Relaxed crystal structures

Ba7Nb4MoO20 (P3m1), relaxed in r2SCAN:
{"group": "P3m1", "cell": {"a": 5.88, "c": 16.598}, "sites": [["Ba", "1a", 0, 0, 0], ["Ba", "1a", 0, 0, 0.2677], ["Ba", "1a", 0, 0, 0.5631], ["Ba", "1b", "1/3", "2/3", 0.4521], ["Ba", "1b", "1/3", "2/3", 0.7016], ["Ba", "1c", "2/3", "1/3", 0.0977], ["Ba", "1c", "2/3", "1/3", 0.8483], ["Nb", "1a", 0, 0, 0.7767], ["Nb", "1b", "1/3", "2/3", 0.179], ["Nb", "1b", "1/3", "2/3", 0.9257], ["Nb", "1c", "2/3", "1/3", 0.6245], ["Mo", "1c", "2/3", "1/3", 0.3702], ["O", "1b", "1/3", "2/3", 0.2908], ["O", "1c", "2/3", "1/3", 0.2637], ["O", "3d", 0.1625, 0.8375, 0.1428], ["O", "3d", 0.1632, 0.8368, 0.8422], ["O", "3d", 0.4946, 0.5054, 0.9784], ["O", "3d", 0.5061, 0.4939, 0.5695], ["O", "3d", 0.831, 0.169, 0.4046], ["O", "3d", 0.8375, 0.1625, 0.7053]]}

Ba5P2O2 (Ima2), relaxed in r2SCAN:
{"group": "Ima2", "cell": {"a": 20.589, "b": 7.542, "c": 7.235}, "sites": [["Ba", "4b", 0.25, 0.1213, 0], ["Ba", "8c", 0.0137, 0.2446, 0.144], ["Ba", "8c", 0.1412, 0.5632, 0.9265], ["P", "8c", 0.1087, 0.52, 0.3852], ["O", "4a", 0, 0, 0.3999], ["O", "4b", 0.25, 0.0678, 0.3549]]}

Ba2TeBr2 (P-3m1), relaxed in r2SCAN:
{"group": "P-3m1", "cell": {"a": 5.213, "c": 8.634}, "sites": [["Ba", "2d", "1/3", "2/3", 0.2276], ["Te", "1a", 0, 0, 0], ["Br", "2d", "1/3", "2/3", 0.6285]]}

Ba2TeBr2 (Pnma), relaxed in r2SCAN:
{"group": "Pnma", "cell": {"a": 12.828, "b": 4.834, "c": 12.796}, "sites": [["Ba", "4c", 0.9917, 0.25, 0.3118], ["Ba", "4c", 0.3217, 0.25, 0.5139], ["Te", "4c", 0.059, 0.25, 0.8634], ["Br", "4c", 0.8832, 0.25, 0.5506], ["Br", "4c", 0.2228, 0.25, 0.1944]]}
